Relaxed structures: Si0.25Ge0.75/Si0.09375Ge0.90625 on Si0.25Ge0.75(110)

Each layer is strained to the substrate's lattice, and an alloy is one quasirandom cell.

A superlattice of the two layers (Ge106Si22), relaxed in r2SCAN:
128
Lattice="7.9139 0 0 0 11.192 0 0 0 31.7613" pbc="T T T"
Ge 0.008 0 0.982
Ge 3.949 0.012 0.977
Ge 1.984 4.224 0.97
Ge 5.93 4.253 0.989
Si 0.004 5.592 0.985
Si 3.953 5.619 1.023
Ge 1.987 9.776 0.99
Ge 5.927 9.789 1.005
Ge 7.912 6.967 2.943
Ge 3.961 1.4 2.97
Ge 7.913 1.409 2.971
Ge 1.985 2.832 2.995
Ge 5.932 2.818 2.965
Si 3.958 6.944 2.982
Ge 2.011 8.349 2.967
Ge 5.903 8.366 3.002
Si 2.01 4.235 4.94
Ge 0.019 5.574 4.947
Si 3.941 5.596 4.929
Ge 1.983 9.785 4.941
Ge 3.996 11.167 4.949
Ge 7.876 11.162 4.944
Ge 5.905 4.203 4.968
Si 5.932 9.748 4.97
Ge 3.987 1.43 6.91
Ge 7.887 1.435 6.909
Ge 1.988 2.839 6.885
Si 5.929 2.823 6.922
Ge 3.985 6.975 6.908
Ge 7.886 6.998 6.932
Ge 1.983 8.377 6.919
Si 5.931 8.391 6.896
Ge 3.963 0.008 8.883
Ge 7.909 0.004 8.894
Ge 5.932 4.229 8.868
Ge 1.983 4.256 8.886
Si 3.969 5.621 8.901
Si 7.903 5.601 8.877
Ge 1.987 9.789 8.892
Ge 5.928 9.76 8.871
Ge 7.909 6.964 10.839
Ge 3.963 1.404 10.871
Ge 7.911 1.411 10.888
Ge 1.985 2.838 10.894
Ge 5.933 2.822 10.866
Si 3.962 6.941 10.862
Ge 2.011 8.347 10.862
Ge 5.904 8.363 10.889
Si 2.01 4.231 12.848
Ge 0.021 5.573 12.843
Si 3.94 5.601 12.816
Ge 1.984 9.784 12.838
Si 5.931 9.754 12.85
Ge 3.994 11.167 12.845
Ge 5.905 4.204 12.873
Ge 7.878 11.157 12.855
Ge 3.986 1.416 14.815
Ge 7.886 1.403 14.842
Ge 1.982 2.812 14.781
Si 5.934 2.798 14.815
Ge 3.984 7.005 14.778
Ge 7.886 7.021 14.805
Ge 1.977 8.4 14.831
Si 5.937 8.414 14.783
Ge 3.966 0.003 16.799
Si 7.904 0.031 16.823
Ge 1.973 4.197 16.792
Ge 5.94 4.161 16.777
Ge 3.969 5.591 16.78
Ge 7.901 5.601 16.789
Ge 1.946 9.832 16.803
Ge 5.967 9.794 16.758
Ge 3.958 1.395 18.793
Si 7.912 1.37 18.768
Ge 1.945 2.773 18.784
Ge 5.968 2.771 18.783
Ge 0 6.985 18.793
Ge 3.956 6.993 18.777
Ge 1.973 8.405 18.783
Ge 5.94 8.405 18.778
Ge 0.006 0.034 20.765
Ge 3.95 0.01 20.792
Ge 1.968 4.154 20.811
Ge 5.943 4.183 20.776
Ge 0.005 5.591 20.791
Ge 3.949 5.585 20.78
Ge 1.972 9.793 20.783
Ge 5.941 9.806 20.778
Ge 0.027 1.397 22.807
Ge 3.928 1.42 22.782
Si 1.973 2.795 22.788
Ge 5.94 2.797 22.78
Ge 3.956 6.996 22.783
Ge 7.913 6.99 22.783
Ge 1.969 8.407 22.785
Ge 5.943 8.41 22.779
Si 0.003 0.028 24.789
Ge 3.952 0.007 24.77
Ge 1.974 4.165 24.755
Ge 5.938 4.188 24.777
Ge 0.004 5.594 24.778
Ge 3.951 5.59 24.782
Ge 1.946 9.818 24.778
Ge 5.966 9.823 24.773
Si 0 1.369 26.731
Ge 3.956 1.39 26.77
Ge 1.946 2.767 26.764
Ge 5.967 2.767 26.76
Ge 0.004 6.989 26.779
Ge 3.952 6.995 26.779
Ge 1.973 8.408 26.768
Ge 5.939 8.408 26.772
Ge 0.004 0.039 28.732
Ge 3.952 0.01 28.777
Ge 1.969 4.157 28.783
Ge 5.944 4.18 28.752
Ge 0.004 5.592 28.778
Ge 3.952 5.579 28.775
Ge 1.971 9.794 28.769
Ge 5.942 9.801 28.781
Ge 0.029 1.428 30.755
Ge 3.928 1.433 30.761
Si 1.979 2.821 30.773
Ge 5.934 2.819 30.769
Ge 0 6.967 30.791
Ge 3.956 6.966 30.796
Ge 1.976 8.384 30.758
Ge 5.938 8.386 30.772
